Relaxed structures: AuZr on amorphous SiO2

The learned potential PET-MAD made the oxide and the electrode by melting and quenching. DFT then relaxed the atoms toward forces of 0.1 eV/Å.

A periodic stack of oxide and electrode (Au30O68Si34Zr30), relaxed in r2SCAN:
162
Lattice="10.5 0 0 0 10.5 0 0 0 26.1695" pbc="T T T"
O 1.641 3.544 0.025
Si 2.208 7.645 0.139
O 5.02 10.486 0.053
O 1.783 6.085 0.293
O 6.375 8.256 0.262
O 8.277 3.692 0.473
O 8.839 9.306 0.512
Si 4.93 8.952 0.561
Si 2.837 2.881 0.854
O 6.41 1.937 1.148
Si 7.717 8.346 1.157
O 1.716 8.617 1.335
O 8.383 6.858 1.405
Si 7.806 2.618 1.631
O 2.145 1.684 1.682
O 8.972 1.501 1.915
O 3.568 3.828 1.943
O 4.682 9.011 2.163
O 7.247 8.823 2.632
O 0.018 9.845 2.797
Si 8.687 6.472 2.927
Si 1.518 9.156 2.859
O 7.464 3.307 3.089
Si 9.721 0.726 3.157
Si 1.957 1.449 3.257
Si 5.797 9.231 3.308
O 9.747 5.244 3.363
Si 3.602 3.929 3.55
O 2.41 10.408 3.461
O 6.034 0.296 3.69
O 0.423 1.697 3.721
O 2.024 7.897 3.75
O 7.357 6.234 3.843
O 9.614 7.547 3.798
O 2.893 5.329 3.86
O 2.765 2.595 4.143
O 5.097 3.793 4.101
O 8.64 0.516 4.314
Si 6.605 3.389 4.47
Si 10.178 6.241 4.626
O 5.38 8.418 4.617
Si 2.514 6.671 4.699
Si 7.134 0.524 4.883
O 6.788 2.044 5.393
O 1.061 6.273 5.387
Si 7.528 6.003 5.463
O 7.119 4.439 5.625
O 3.59 6.922 5.81
O 9.137 6.036 5.883
O 6.951 9.853 5.949
Si 5.854 8.583 6.236
O 6.822 7.132 6.332
Zr 1.802 2.423 6.521
Au 9.717 1.538 7.311
Au 4.322 3.412 7.652
Zr 3.919 6.362 7.717
Zr 7.208 2.96 7.88
Zr 10.418 6.541 7.864
Au 8.882 9.285 7.912
Au 1.806 4.573 8.079
Zr 0.869 10.089 8.569
Au 2.705 1.544 8.903
Zr 6.717 7.748 8.906
Au 2.055 7.758 9.146
Au 6.301 0.507 9.216
Au 5.919 5.031 9.201
Au 8.669 5.208 9.365
Zr 10.419 3.085 9.458
Zr 3.901 9.789 10.099
Zr 8.814 0.462 10.294
Au 7.292 2.934 10.633
Au 4.476 7.1 10.581
Zr 9.601 7.814 10.582
Zr 4.511 2.726 10.652
Zr 2.021 5.501 10.74
Zr 1.27 0.919 11.277
Au 6.836 8.717 11.443
Zr 7.024 5.744 11.811
Au 10.039 5.454 12.111
Zr 1.699 8.447 12.064
Au 4.225 4.915 12.42
Zr 6.303 0.815 12.508
Au 1.572 3.434 12.532
Zr 9.302 2.685 12.596
Au 3.592 0.036 12.918
Zr 9.017 9.919 13.063
Zr 4.528 7.928 13.25
Au 6.586 3.444 13.456
Au 10.274 7.582 13.888
Au 0.883 0.876 14.028
Zr 3.765 2.552 14.036
Zr 2.136 5.937 14.107
Au 7.401 7.489 14.052
Zr 8.875 5.109 14.764
Zr 5.487 5.537 14.928
Zr 8.384 1.354 15.088
Zr 2.074 9.087 15.219
Zr 6.246 9.811 15.275
Zr 0.531 3.196 15.658
Au 3.176 4.28 16.245
Au 4.283 7.731 16.196
Zr 9.211 8.699 16.179
Zr 5.662 2.471 16.345
Au 0.613 6.237 16.309
Au 2.772 1.355 16.369
Au 0.138 0.444 16.792
Au 8.26 3.372 17.096
Au 8.546 6.151 17.391
Au 5.911 5.173 17.513
Au 4.829 10.389 17.493
Au 6.836 8.305 17.61
Zr 7.732 0.591 17.787
O 3.264 9.881 19.992
O 3.282 2.232 20.149
O 7.775 0.518 20.207
O 4.576 4.72 20.164
O 4.912 7.485 20.3
O 9.877 9.23 20.448
O 5.765 2.436 20.731
Si 4.448 9.001 20.715
Si 2.875 0.791 20.771
O 5.551 10.215 20.84
O 1.268 0.725 20.917
Si 4.348 3.252 20.851
Si 6.447 1.039 21.089
Si 4.845 6.045 21.099
Si 8.545 9.879 21.154
Si 0.321 10.085 21.519
O 7.468 8.904 21.871
O 6.17 5.639 22.021
O 3.581 6.084 22.139
O 9.484 0.219 22.236
O 3.918 8.735 22.237
O 3.617 0.783 22.254
O 3.841 3.538 22.387
O 7.123 1.257 22.552
O 1.105 9.178 22.594
Si 4.035 10.019 23.208
Si 3.557 4.899 23.254
Si 6.845 8.821 23.396
Si 6.232 5.83 23.666
O 5.614 9.901 23.691
O 6.169 7.432 23.768
Si 7.506 1.808 24.023
O 8.475 3.103 24.013
O 2.157 4.93 24.065
O 4.853 5.155 24.236
O 8.218 8.928 24.244
Si 1.376 9.382 24.174
O 2.862 10.05 24.346
O 7.511 5.351 24.566
O 6.077 2.075 24.73
O 1.454 7.964 24.913
O 0.121 10.154 24.865
O 8.265 0.821 25.055
Si 8.621 4.281 25.131
O 10.145 4.898 25.158
Si 9.047 9.932 25.195
Si 1.264 4.912 25.432
Si 5.402 1.56 26.104
O 3.993 2.339 26.069
O 3.796 7.975 26.115

A periodic stack of oxide and electrode (Au30O68Si34Zr30), relaxed in r2SCAN:
162
Lattice="10.5 0 0 0 10.5 0 0 0 26.7663" pbc="T T T"
O 4.02 0.398 0.004
O 1.611 6.069 0.145
O 3.079 3.886 0.572
O 5.696 8.985 0.75
Si 7.107 8.216 0.821
O 8.288 9.299 1.037
O 10.406 7.848 1.142
Si 4.626 10.084 1.24
Si 0.822 6.558 1.481
Si 9.68 9.126 1.847
O 3.375 9.239 1.841
O 0.041 10.497 1.81
O 2.136 1.688 1.904
Si 2.911 3.135 2.029
O 7.013 7.079 2.002
O 10.462 5.297 2.059
O 5.354 0.65 2.204
Si 0.759 1.19 2.643
O 1.878 7.112 2.586
O 4.459 6.968 2.718
O 10.374 2.569 2.75
O 4.305 2.903 2.804
Si 3.194 7.985 2.847
O 2.005 4.06 3
Si 0.383 4.095 3.097
Si 5.95 7.356 3.195
O 9.285 8.798 3.362
Si 5.074 1.626 3.463
O 6.073 8.974 3.568
O 1.096 0.548 4.116
O 6.396 2.155 4.219
O 3.141 8.665 4.312
O 4.106 0.767 4.481
O 10.402 4.478 4.567
O 6.209 6.959 4.775
O 9.135 6.722 4.878
Si 9.239 8.324 4.897
O 7.85 4.257 5.086
Si 6.348 8.583 5.161
Si 3.754 9.867 5.203
Si 9.178 5.168 5.38
Si 7.177 2.818 5.511
O 7.865 8.92 5.592
O 0.068 8.998 5.561
Si 0.877 10.414 5.598
O 5.099 9.287 5.944
O 8.36 1.807 5.995
O 2.446 10.124 6.24
O 0.141 0.957 6.552
O 6.119 2.962 6.722
O 9.528 5.242 6.934
Si 9.143 1.141 7.311
Zr 6.162 2.379 8.633
Zr 2.767 9.599 8.553
Zr 9.557 5.8 8.795
Au 4.529 7.405 8.778
Au 5.714 10.162 8.805
Au 0.163 8.519 8.925
Zr 3.84 4.569 8.977
Au 7.497 7.825 9.046
Au 1.16 3.962 9.075
Au 6.835 5.075 9.206
Au 8.959 2.773 9.416
Au 0.842 1.031 9.508
Au 3.676 1.415 9.668
Zr 8.589 10.384 9.705
Zr 2.05 6.766 10.091
Au 5.066 3.414 11.196
Zr 5.63 6.506 11.186
Au 7.05 1.492 11.396
Zr 2.136 2.877 11.429
Au 9.384 7.586 11.351
Au 6.198 9.201 11.366
Zr 0.967 9.78 11.607
Zr 7.938 4.291 11.671
Au 0.115 4.906 11.672
Au 3.214 5.447 12.185
Au 3.542 8.354 12.245
Zr 9.743 1.858 12.417
Zr 4.352 0.524 12.54
Zr 8.284 9.816 13.033
Zr 1.141 7.185 13.147
Au 1.896 1.206 13.784
Au 3.791 3.31 13.81
Au 6.104 5.251 13.758
Zr 8.598 6.673 13.864
Zr 6.482 2.441 13.97
Zr 5.699 8.082 14.144
Zr 0.838 3.973 14.353
Zr 0.182 9.656 14.704
Au 8.587 4.016 14.852
Zr 3.604 5.882 15.152
Zr 2.906 9.088 15.249
Au 5.961 0.103 15.263
Zr 8.895 1.18 15.547
Zr 0.629 6.79 15.956
Zr 8.152 8.681 16.018
Zr 3.758 1.986 16.154
Zr 6.91 5.794 16.556
Au 0.969 1.392 16.727
Au 6.76 2.69 16.909
Au 1.866 4.269 16.926
Au 5.285 8.261 16.975
Zr 9.648 3.722 17.431
Au 4.592 4.495 17.421
Zr 2.971 7.108 17.839
Zr 0.261 9.245 17.816
Au 3.052 10.205 17.784
Au 9.266 6.466 17.981
Zr 5.812 0.283 18.159
Au 8.751 0.934 18.23
Au 7.804 8.821 18.689
O 0.294 3.373 19.45
O 2.756 2.385 20.104
O 5.199 0.966 20.287
Si 1.175 2.308 20.429
O 6.336 5.758 20.456
O 0.662 0.785 20.595
O 0.322 8.538 20.553
Si 4.178 2.249 20.822
Si 10.455 4.357 20.785
O 8.851 4.375 20.895
O 4.979 3.607 21.015
O 0.549 5.854 21.013
Si 7.782 5.558 21.236
O 8.649 6.926 21.24
Si 10.248 7.219 21.386
Si 0.489 9.93 21.463
O 0.807 3.296 21.707
Si 5.551 4.958 21.692
Si 5.116 0.298 21.846
O 4.406 9.359 21.996
O 4.031 1.474 22.262
O 9.594 9.947 22.314
O 1.799 9.719 22.388
O 6.966 4.935 22.555
O 4.369 5.566 22.596
O 6.492 0.442 22.669
O 10.415 7.625 22.977
Si 3.153 9.151 23.057
O 3.036 7.597 23.477
Si 9.428 8.823 23.513
O 7.981 8.118 23.683
O 0.188 1.719 23.859
Si 4.08 6.437 23.945
Si 6.613 0.589 24.305
O 5.481 7.166 24.343
O 3.521 9.994 24.369
O 8.081 1.178 24.697
O 5.321 1.45 24.793
Si 6.764 8.058 24.762
O 9.829 9.726 24.814
Si 9.679 0.868 24.881
O 6.376 9.622 24.938
O 2.618 1.804 25.107
Si 1.087 2.309 25.14
O 3.436 5.491 25.112
Si 3.873 0.808 25.243
O 1.259 3.903 25.412
O 10.496 1.541 26.163
Si 2.374 4.832 26.191
O 7.317 7.479 26.162

A periodic stack of oxide and electrode (Au30O68Si34Zr30), relaxed in r2SCAN:
162
Lattice="10.5 0 0 0 10.5 0 0 0 27.2684" pbc="T T T"
Si 2.981 5.209 0.199
O 0.573 1.911 0.543
Si 1.644 9.42 0.453
O 1.399 5.375 0.587
Si 0.348 6.625 0.624
O 1.2 7.954 0.9
O 3.788 4.385 1.361
O 6.253 8.171 1.445
Si 3.921 2.757 1.5
O 9.741 6.605 1.796
O 1.697 10.38 1.753
Si 1.226 1.423 1.961
O 2.556 2.29 2.244
O 5.171 2.129 2.301
O 6.949 0.074 2.521
Si 6.746 8.956 2.774
Si 6.247 1.373 3.237
O 0.14 1.564 3.158
O 8.179 8.279 3.247
Si 9.372 7.145 3.273
O 7.228 2.557 3.769
O 5.466 8.828 3.808
O 8.845 5.831 4.044
O 0.274 7.573 4.049
O 5.586 0.731 4.587
O 0.002 3.721 4.635
O 4.605 4.346 4.602
Si 10.415 2.091 4.685
O 3.141 10.409 4.657
O 2.268 5.731 4.823
Si 4.697 9.883 4.805
Si 9.563 4.935 5.183
Si 7.669 2.795 5.33
Si 1.143 6.871 5.261
O 8.959 1.759 5.397
Si 3.741 5.457 5.435
O 1.078 1.413 5.563
O 3.584 2.191 5.784
Si 2.582 0.912 5.859
Si 4.718 3.288 5.893
O 8.285 4.208 5.864
O 4.344 6.854 5.899
O 0.004 5.962 6.045
O 6.237 2.789 6.148
O 1.999 7.97 6.091
O 4.601 9.237 6.301
Si 3.54 8.018 6.804
O 4.015 4.511 6.859
O 2.667 0.303 7.341
Au 6.203 7.465 8.468
Au 5.007 2.357 8.856
Zr 3.864 10.384 8.914
Zr 4.463 5.081 8.993
Zr 8.796 8.554 9.005
Au 6.739 10.447 8.979
Au 9.405 0.821 9.149
Au 9.674 3.55 9.127
Au 3.359 7.727 9.228
Au 0.314 6.465 9.697
Au 1.967 4.109 9.8
Zr 7.841 5.57 9.83
Zr 0.953 9.22 10.084
Zr 7.162 2.743 10.516
Au 1.269 1.471 10.56
Zr 5.948 7.854 11.13
Zr 3.696 2.416 11.329
Zr 2.569 6.291 11.544
Au 5.619 0.2 11.554
Au 5.228 4.775 11.612
Zr 8.465 10.383 11.588
Zr 10.168 4.362 11.669
Zr 9.201 7.472 11.788
Zr 3.144 9.665 12.304
Au 8.805 2.356 12.855
Zr 7.452 5.318 13.014
Au 0.47 9.358 12.975
Zr 1.058 1.959 13.332
Au 4.633 7.251 13.545
Zr 6.297 1.72 13.743
Au 0.978 5.265 13.875
Zr 3.83 4.318 13.982
Zr 7.181 8.779 13.962
Au 3.546 1.388 14.24
Zr 2.04 7.802 14.668
Zr 9.278 0.121 14.764
Zr 9.369 6.875 14.947
Zr 9.396 3.475 15.344
Au 6.595 3.793 15.591
Zr 4.685 9.642 15.594
Zr 6.275 6.52 15.789
Au 1.872 3.475 15.873
Au 3.427 5.954 16.153
Zr 1.386 0.73 16.269
Au 6.934 0.764 16.31
Au 0.143 8.689 16.794
Zr 4.414 2.538 16.852
Zr 7.91 8.738 17.157
Zr 0.807 5.854 17.295
Au 8.453 5.509 17.408
Au 2.8 9.091 17.537
Au 9.325 0.601 17.893
Au 10.329 3.217 17.887
Au 5.529 5.009 18.093
Au 5.379 7.968 18.06
Zr 7.328 2.752 18.266
Zr 5.239 0.424 18.749
Au 2.597 1.23 18.791
Au 2.829 3.935 18.782
Au 2.986 6.657 18.943
O 6.511 1.839 19.967
Si 9.691 0.682 20.248
O 10.271 2.194 20.679
O 0.241 10.037 20.818
O 0.485 7.293 21.078
O 8.374 0.549 21.285
O 0.913 4.567 21.332
O 5.725 10.354 21.255
Si 6.865 1.079 21.362
Si 0.29 8.763 21.798
Si 0.224 3.166 21.859
Si 0.972 6.047 22.017
O 4.166 8.475 22.475
O 9.354 8.68 22.518
O 2.454 6.439 22.58
Si 5.347 9.542 22.656
O 6.591 1.845 22.777
O 1.248 2.358 22.84
O 9.476 3.637 22.832
O 1.546 8.879 22.851
O 6.744 8.871 23.1
Si 2.815 7.908 23.192
O 10.447 6.013 23.294
O 4.872 0.179 23.725
Si 8.265 8.804 23.667
Si 9.89 4.677 24.028
Si 5.761 1.488 24.146
Si 1.146 2.496 24.451
O 8.332 7.517 24.607
O 8.573 10.118 24.553
O 4.924 2.756 24.697
O 0.662 4.011 24.8
O 3.082 7.791 24.786
O 0.054 1.534 25.12
O 2.522 2.076 25.14
O 8.693 5.019 25.06
O 6.636 1.067 25.432
Si 3.744 2.873 25.804
Si 8.61 6.478 25.783
Si 7.849 0.133 25.907
O 3.277 4.396 26.086
O 5.325 8.167 26.152
Si 3.733 7.974 26.256
O 10.046 6.712 26.494
Si 10.401 1.016 26.633
O 0.545 10.03 26.705
O 7.482 9.351 26.797
O 8.812 0.991 26.868
O 7.407 6.673 26.855
O 3.079 9.268 26.984
Si 6.599 8.06 27.139
O 4.072 2.193 27.242
O 3.547 6.688 27.216

A periodic stack of oxide and electrode (Au30O68Si34Zr30), relaxed in r2SCAN:
162
Lattice="10.5 0 0 0 10.5 0 0 0 26.3328" pbc="T T T"
Si 1.572 2.257 0.044
Si 7.537 4.035 0.265
O 6.264 5.032 0.286
O 3.511 8.693 0.346
Si 4.742 5.343 0.749
O 0.197 2.727 0.777
O 8.838 4.673 0.974
O 2.754 2.1 1.109
O 7.223 2.667 1.06
O 8.379 8.935 1.059
O 0.846 5.178 1.475
Si 10.195 4.043 1.582
O 4.29 4.137 1.703
O 4.593 6.686 1.651
Si 3.529 7.896 1.781
O 2.031 7.405 2.097
O 5.123 1.706 2.194
Si 3.828 2.674 2.153
O 9.896 7.184 2.398
Si 9.152 8.615 2.436
Si 6.616 2.248 2.48
Si 0.83 6.434 2.503
O 10.342 9.696 2.648
O 3.929 8.824 3.037
O 7.563 1.131 3.178
O 9.981 3.765 3.175
O 1.184 1.242 3.509
O 6.531 3.539 3.516
O 3.235 2.802 3.647
O 8.067 8.781 3.622
O 0.969 5.787 3.992
Si 0.339 10.452 3.969
O 4.852 0.208 4.543
Si 2.062 2.155 4.531
Si 0.174 4.448 4.498
Si 4.508 9.133 4.497
Si 8.15 1.052 4.702
O 9.582 0.424 4.848
O 7.859 6.495 4.751
O 5.782 8.211 4.841
Si 7.404 8.039 4.903
O 1.178 9.542 5.005
Si 6.777 3.351 5.107
O 1.185 3.364 5.152
O 8.186 2.569 5.269
O 9.614 4.848 5.631
O 7.104 0.31 5.677
O 2.562 1.16 5.706
O 5.571 2.455 5.724
Si 5.58 0.838 5.841
O 3.482 9.03 5.805
O 6.939 4.62 6.095
Si 8.319 5.71 6.131
Si 2.166 10.111 6.199
O 7.95 8.476 6.356
O 5.013 0.367 7.275
Zr 4.11 8.948 8.052
Au 2.524 6.501 8.168
Zr 8.036 7.726 8.181
Zr 6.778 4.733 8.297
Au 4.09 3.882 8.454
Au 1.79 0.205 8.569
Au 9.997 5.715 8.687
Zr 5.383 1.427 9.112
Zr 9.417 2.836 9.136
Au 9.272 10.456 9.09
Au 5.358 6.852 9.325
Zr 0.814 8.32 9.364
Au 6.439 9.393 9.857
Au 1.54 4.278 10.138
Au 2.985 1.915 10.561
Au 7.027 3.189 10.621
Au 7.716 5.906 10.699
Zr 2.856 6.918 10.933
Zr 3.865 9.798 10.955
Zr 4.54 4.5 11.114
Zr 0.425 0.67 11.227
Zr 8.8 8.677 11.308
Zr 7.637 0.713 11.547
Zr 10.342 6.05 11.467
Au 9.636 3.049 11.848
Zr 5.738 7.331 12.151
Au 0.981 8.711 12.435
Zr 5.043 2.068 12.73
Zr 1.745 3.379 12.913
Au 2.726 0.623 13.119
Zr 7.094 4.559 13.262
Au 8.371 7.045 13.484
Au 1.82 6.196 13.622
Au 6.17 9.943 13.712
Zr 3.41 8.407 13.858
Au 9.084 9.856 13.979
Au 10.046 4.672 14.071
Zr 4.319 5.133 14.187
Zr 8.683 2.133 14.348
Zr 0.849 0.461 15.037
Zr 6.119 7.402 15.244
Zr 0.029 7.515 15.239
Au 2.965 2.515 15.329
Au 5.972 2.461 15.273
Zr 4.358 0.032 15.803
Au 8.4 5.513 16.011
Zr 0.56 3.539 16.427
Zr 7.722 10.426 16.517
Zr 3.401 7.096 16.62
Au 1.901 9.288 16.946
Au 8.179 2.854 17.001
Zr 5.954 4.782 17.02
Au 3.198 4.45 17.287
Au 10.133 0.99 17.446
Au 8.216 7.856 17.429
Au 0.796 6.278 17.548
Au 5.505 8.831 17.684
Au 5.367 1.408 17.914
Zr 2.384 1.267 18.286
Zr 10.303 9.022 18.619
O 6.533 5.179 18.863
Si 3.675 3.436 19.38
O 1.599 1.392 20.183
O 7.666 3.24 20.231
Si 6.444 4.339 20.213
O 5.015 3.607 20.331
O 2.445 3.886 20.421
O 10.312 3.316 20.713
Si 1.364 2.808 20.94
O 10.357 9.173 20.915
O 9.036 1.064 21.121
Si 8.878 2.705 21.134
O 8.555 7.048 21.303
O 6.534 5.352 21.486
Si 9.609 8.048 21.967
Si 9.773 10.448 21.977
Si 7.41 6.389 22.304
O 1.547 2.729 22.564
O 8.475 3.071 22.651
O 8.852 9.306 22.706
O 0.117 7.29 22.961
O 6.595 7.623 22.965
O 0.25 0.474 23.147
O 2.398 5.042 23.485
O 8.211 5.614 23.471
Si 1.413 3.78 23.763
Si 8.771 4.133 23.817
O 10.367 4.214 24.007
O 3.255 7.417 24.247
O 4.866 9.42 24.237
Si 6.227 8.466 24.294
Si 0.35 7.573 24.566
O 1.124 8.996 24.642
Si 2.675 6.003 24.747
Si 0.481 10.47 24.7
O 7.368 9.34 24.964
O 7.961 3.622 25.103
O 1.954 3.282 25.201
Si 4.146 8.329 25.234
O 1.192 6.421 25.301
O 9.434 7.749 25.318
O 5.563 7.486 25.437
O 9.592 10.404 25.516
O 1.451 0.866 25.581
Si 8.687 9.105 25.826
O 3.663 5.418 25.872

A periodic stack of oxide and electrode (Au30O68Si34Zr30), relaxed in r2SCAN:
162
Lattice="10.5 0 0 0 10.5 0 0 0 26.685" pbc="T T T"
Si 0.906 0.612 0.061
O 5.793 4.601 0.093
Si 0.901 6.203 0.353
O 1.626 2.015 0.551
O 7.712 9.771 0.729
Si 0.635 3.307 0.757
O 5.008 8.177 1.098
O 1.019 4.81 1.195
O 1.133 10.003 1.221
O 0.668 7.414 1.407
Si 5.706 5.235 1.561
O 6.98 6.311 1.704
O 10.071 2.844 1.898
O 4.265 5.898 1.924
Si 1.282 8.699 2.187
Si 7.59 10.021 2.302
Si 4.25 7.491 2.357
O 6.146 0.306 2.463
O 2.805 8.225 2.556
O 9.008 0.25 2.695
O 6.334 4.317 2.793
O 9.037 5.006 2.914
Si 7.513 5.467 3.017
Si 9.743 3.61 3.281
O 7.478 8.756 3.316
O 0.445 9.158 3.532
O 5.123 7.577 3.709
Si 10.141 0.055 3.877
Si 5.545 0.662 3.921
O 0.776 1.213 4.129
O 4.332 1.724 4.078
O 8.73 2.758 4.202
O 0.575 3.818 4.168
Si 6.611 7.821 4.335
O 7.35 6.341 4.351
O 6.795 1.258 4.685
O 5.144 9.863 4.82
Si 0.955 2.541 5.113
O 9.181 0.249 5.204
Si 8.245 1.59 5.201
Si 3.828 1.985 5.627
O 2.47 2.83 5.584
O 6.804 8.152 5.907
O 3.471 0.558 6.311
O 10.427 2.441 6.36
Si 4.619 9.869 6.407
O 5.06 2.65 6.49
Au 10.452 8.003 6.594
O 7.791 2.12 6.704
O 5.838 0.293 7.315
Zr 7.884 7.227 7.304
Si 6.23 1.966 7.429
Au 10.097 5.44 7.622
Au 3.933 8.034 7.701
Zr 9.437 2.781 8.076
Au 0.935 0.928 9.041
Au 6.856 5.324 9.037
Zr 0.153 8.654 9.224
Au 2.132 6.487 9.316
Au 1.326 3.746 9.381
Zr 5.844 10.267 9.454
Au 6.75 2.573 9.631
Au 4.163 4.202 9.646
Au 8.72 0.323 9.72
Au 2.857 9.532 9.734
Au 7.598 8.185 9.772
Zr 9.591 5.763 10.23
Zr 4.821 6.934 10.288
Zr 3.151 1.658 10.773
Zr 10.35 2.221 11.26
Au 5.627 1.096 11.871
Au 8.294 3.867 11.946
Zr 2.486 4.756 11.884
Au 7.029 6.479 11.949
Zr 1.605 7.537 11.963
Zr 9.189 8.813 11.985
Au 4.32 9.136 11.978
Au 1.212 10.265 12.075
Zr 5.398 3.877 12.299
Au 8.289 0.953 12.6
Au 9.988 6.011 13.02
Au 1.789 2.389 13.282
Zr 4.482 6.743 13.49
Zr 6.172 9.648 14.017
Au 4.508 1.907 14.344
Au 8.089 7.79 14.269
Zr 2.834 10.163 14.336
Zr 7.136 5.075 14.424
Zr 10.295 0.41 14.549
Zr 9.955 3.638 14.559
Au 1.857 5.32 14.682
Zr 7.239 1.904 14.986
Zr 0.413 7.682 15.308
Zr 4.402 4.448 15.447
Au 3.455 7.958 15.796
Zr 2.067 2.335 16.177
Au 8.686 6.298 16.503
Zr 5.996 7.135 16.477
Zr 8.429 9.404 16.584
Zr 4.926 10.285 16.744
Zr 1.242 9.899 16.963
Zr 9.741 1.794 17.067
Au 0.371 4.642 17.196
Au 4.728 2.468 17.39
Zr 7.492 3.972 17.512
Zr 2.374 6.363 17.698
Au 7.174 1.131 17.977
Au 4.791 5.15 18.14
Zr 10.093 7.406 18.504
Au 6.644 8.864 18.605
Si 10.41 3.377 19.192
O 7.477 4.704 19.377
O 1.622 7.138 19.483
O 1.346 2.744 19.785
O 9.727 4.026 20.575
Si 8.324 4.844 20.716
O 8.835 6.424 20.877
Si 2.088 7.014 21.049
O 2.578 0.702 21.203
Si 1.568 2.009 21.199
O 3.011 5.683 21.279
O 9.678 8.805 21.257
O 0.098 1.24 21.428
O 2.793 8.452 21.399
O 0.755 6.799 21.936
O 7.409 4.38 21.976
Si 9.714 7.291 21.951
Si 10.069 10.279 21.968
Si 2.445 9.868 22.13
O 2.198 3.197 22.19
O 4.752 3.883 22.274
Si 3.227 4.479 22.396
O 8.648 0.096 22.651
O 0.917 9.779 22.734
Si 6.269 3.574 22.81
O 6.706 1.98 22.87
O 9.177 6.997 23.442
O 3.327 10.074 23.467
Si 7.916 1.171 23.604
O 2.995 5.296 23.813
O 9.048 2.235 24.097
O 6.275 4.078 24.33
O 2.245 7.917 24.413
Si 2.644 9.469 24.814
O 7.513 0.345 24.946
Si 3 6.528 24.878
Si 9.003 6.894 25.067
O 4.504 6.943 25.331
O 7.823 5.84 25.445
O 1.49 10.452 25.383
O 8.787 8.447 25.48
O 6.253 8.72 25.509
Si 9.279 2.455 25.682
Si 7.006 4.454 25.702
Si 7.61 9.491 25.845
O 10.293 6.357 25.873
O 10.469 3.506 25.966
O 3.745 9.405 25.979
O 7.929 3.203 26.226
Si 4.887 8.281 26.182
O 2.313 6.153 26.276
O 9.85 1.062 26.383
